Relaxed structures from a DFT study of SiCl4 adsorbed on AlN(10-10), with one F on each top Al and one H on each top N

They can include metastable forms and reference structures, such as a clean host or a free molecule. Learned potentials proposed many of the starting structures, and made any amorphous part.

A slab (Al48Cl4F12H12N48Si), relaxed in r2SCAN+rVV10 with the first 60 atoms held:
125
Lattice="10.556 0 0 -4.6852 8.7729 0 0 0 33" pbc="T T F"
F 1.662 0.183 5
F 4.399 1.645 5
F 7.137 3.107 5
F -0.681 4.57 5
F 2.057 6.031 5
F 4.794 7.494 5
H 8.136 1.237 5.637
H 0.318 2.699 5.636
H 3.056 4.161 5.636
H 5.794 5.623 5.637
H -2.025 7.085 5.637
H 0.713 8.548 5.637
Al 1.38 0.71 6.552
N 8.307 0.917 6.597
Al 4.118 2.172 6.552
N 0.489 2.379 6.597
Al 6.856 3.635 6.552
N 3.227 3.841 6.597
Al -0.963 5.097 6.552
N 5.964 5.304 6.597
Al 1.775 6.559 6.552
N -1.854 6.766 6.597
Al 4.513 8.021 6.552
N 0.884 8.228 6.597
Al 6.636 0.751 7.45
Al -1.182 2.213 7.45
Al 1.556 3.675 7.45
Al 4.294 5.137 7.45
Al -3.524 6.599 7.45
Al -0.787 8.061 7.45
N 3.015 0.944 7.467
N 5.753 2.406 7.467
N -2.066 3.868 7.467
N 0.672 5.33 7.467
N 3.41 6.792 7.467
N -4.408 8.254 7.467
N 6.924 0.213 9.236
N -0.894 1.675 9.236
N 1.843 3.137 9.236
N 4.581 4.599 9.236
N -3.237 6.062 9.236
N -0.499 7.524 9.236
Al 0 0 9.25
Al 2.738 1.462 9.25
Al 5.476 2.924 9.25
Al -2.342 4.386 9.25
Al 0.395 5.848 9.25
Al 3.133 7.311 9.25
Al 5.278 0.001 10.14
Al 8.015 1.463 10.14
Al 0.197 2.925 10.14
Al 2.935 4.387 10.14
Al 5.673 5.849 10.14
Al -2.146 7.311 10.14
N 1.646 0.213 10.15
N 4.383 1.675 10.15
N 7.121 3.137 10.151
N -0.697 4.6 10.151
N 2.041 6.062 10.15
N 4.779 7.524 10.15
Al 1.369 0.732 11.94
N 8.293 0.944 11.929
Al 4.106 2.194 11.94
N 0.474 2.406 11.93
Al 6.844 3.656 11.941
N 3.212 3.868 11.929
Al -0.974 5.118 11.941
N 5.95 5.33 11.929
Al 1.764 6.58 11.94
N -1.868 6.792 11.93
Al 4.502 8.043 11.94
N 0.869 8.255 11.929
Al 6.646 0.732 12.828
N 3.015 0.944 12.844
Al -1.171 2.194 12.83
N 5.751 2.406 12.842
Al 1.566 3.656 12.83
N -2.066 3.868 12.844
Al 4.304 5.118 12.828
N 0.672 5.331 12.843
Al -3.514 6.579 12.83
N 3.41 6.793 12.842
Al -0.776 8.041 12.829
N -4.408 8.254 12.844
Al -0.011 0.021 14.628
N 6.923 0.213 14.611
Al 2.726 1.482 14.628
N -0.895 1.675 14.613
Al 5.463 2.945 14.627
N 1.844 3.137 14.613
Al -2.352 4.404 14.63
N 4.58 4.6 14.611
Al 0.385 5.866 14.63
N -3.237 6.059 14.614
Al 3.122 7.332 14.626
N -0.498 7.522 14.614
N 1.661 0.184 15.479
Al 8.025 1.443 15.526
N 4.396 1.65 15.48
Al 0.209 2.903 15.53
N 7.132 3.111 15.479
Al 2.946 4.368 15.526
N -0.681 4.57 15.478
Al 5.682 5.83 15.525
N 2.056 6.038 15.479
Al -2.134 7.29 15.524
N 4.792 7.499 15.479
Al 0.603 8.755 15.525
H 1.488 0.507 16.438
H 4.227 1.969 16.441
H 6.966 3.437 16.438
H -0.845 4.878 16.444
H 1.878 6.357 16.438
H 4.621 7.817 16.44
F 8.3 0.91 17.078
F 0.506 2.348 17.072
F 3.234 3.845 17.079
F 5.95 5.314 17.083
F -1.859 6.771 17.083
F 0.882 8.245 17.083
Cl 8.425 3.755 18.768
Cl 0.765 5.339 18.776
Si -0.911 4.959 19.855
Cl -1.852 6.672 20.328
Cl -0.382 3.982 21.541
